Relaxed structures: Fm-3m Pt(111) on Pm-3m ZrIr3(111)

4 cells of Pt(111) on 1 of ZrIr3(111), with [01-1] along [10-1]; the film is strained by +0.2% and +0.2% in the plane and −0.1% along its normal. The learned potential PET-MAD placed the film on the substrate, for up to three pairs of terminations. DFT then relaxed up to 6 Å on each side of the interface, with the rest of the substrate held and the rest of the film rigid, and the same atoms of each slab alone.

The interface (Ir18Pt24Zr6), relaxed in r2SCAN+rVV10:
48
Lattice="5.5759 0 0 -2.7879 4.8288 0 0 0 38.4" pbc="T T F"
Ir 0.003 1.609 6.762
Zr 2.792 1.608 6.758
Ir -1.395 4.023 6.761
Ir 1.392 4.019 6.762
Ir 1.399 0.811 8.973
Ir 4.178 0.807 8.973
Zr -0.005 3.222 8.957
Ir 2.787 3.213 8.973
Zr 0 0 11.254
Ir 2.788 0 11.254
Ir -1.394 2.414 11.254
Ir 1.394 2.414 11.254
Ir 0.006 1.604 13.535
Zr 2.794 1.606 13.511
Ir -1.394 4.024 13.537
Ir 1.401 4.021 13.535
Ir 1.401 0.802 15.809
Ir 4.19 0.799 15.809
Zr 0.006 3.215 15.798
Ir 2.793 3.213 15.809
Zr -2.778 4.822 18.021
Ir 2.795 0.021 18.07
Ir 1.428 2.393 18.066
Ir 4.167 2.396 18.071
Pt 1.397 0.804 20.32
Pt 4.182 0.803 20.317
Pt -0.001 3.218 20.25
Pt 2.788 3.214 20.32
Pt 0.006 1.611 22.567
Pt 2.796 1.602 22.646
Pt -1.384 4.016 22.576
Pt 1.394 4.014 22.567
Pt 5.569 0.001 24.84
Pt -1.394 2.419 24.862
Pt 1.381 2.419 24.861
Pt -0.006 4.822 24.862
Pt 1.352 0.826 27.102
Pt 4.14 0.826 27.102
Pt -0.042 3.24 27.102
Pt 2.746 3.24 27.102
Pt -0.042 1.632 29.347
Pt 2.746 1.632 29.347
Pt -1.436 4.046 29.347
Pt 1.352 4.046 29.347
Pt 2.743 0.025 31.633
Pt 5.531 0.025 31.633
Pt 1.349 2.439 31.633
Pt 4.137 2.439 31.633

The strained slab of Fm-3m Pt(111) alone (Pt24), relaxed in r2SCAN+rVV10:
24
Lattice="5.5759 0 0 -2.7879 4.8288 0 0 0 25.6" pbc="T T F"
Pt 1.506 0.741 7.16
Pt 4.294 0.741 7.16
Pt 0.112 3.155 7.16
Pt 2.9 3.155 7.16
Pt 0.082 1.562 9.446
Pt 2.87 1.562 9.446
Pt -1.312 3.976 9.446
Pt 1.476 3.976 9.446
Pt -1.368 2.397 11.688
Pt 1.42 2.397 11.688
Pt -2.761 4.812 11.688
Pt 0.026 4.812 11.688
Pt 1.398 0.801 13.922
Pt 4.186 0.801 13.922
Pt 0.004 3.215 13.922
Pt 2.792 3.215 13.922
Pt 0.004 1.607 16.168
Pt 2.792 1.607 16.168
Pt -1.39 4.021 16.168
Pt 1.398 4.021 16.168
Pt 0.001 0 18.453
Pt 2.789 0 18.453
Pt -1.393 2.414 18.453
Pt 1.395 2.414 18.453
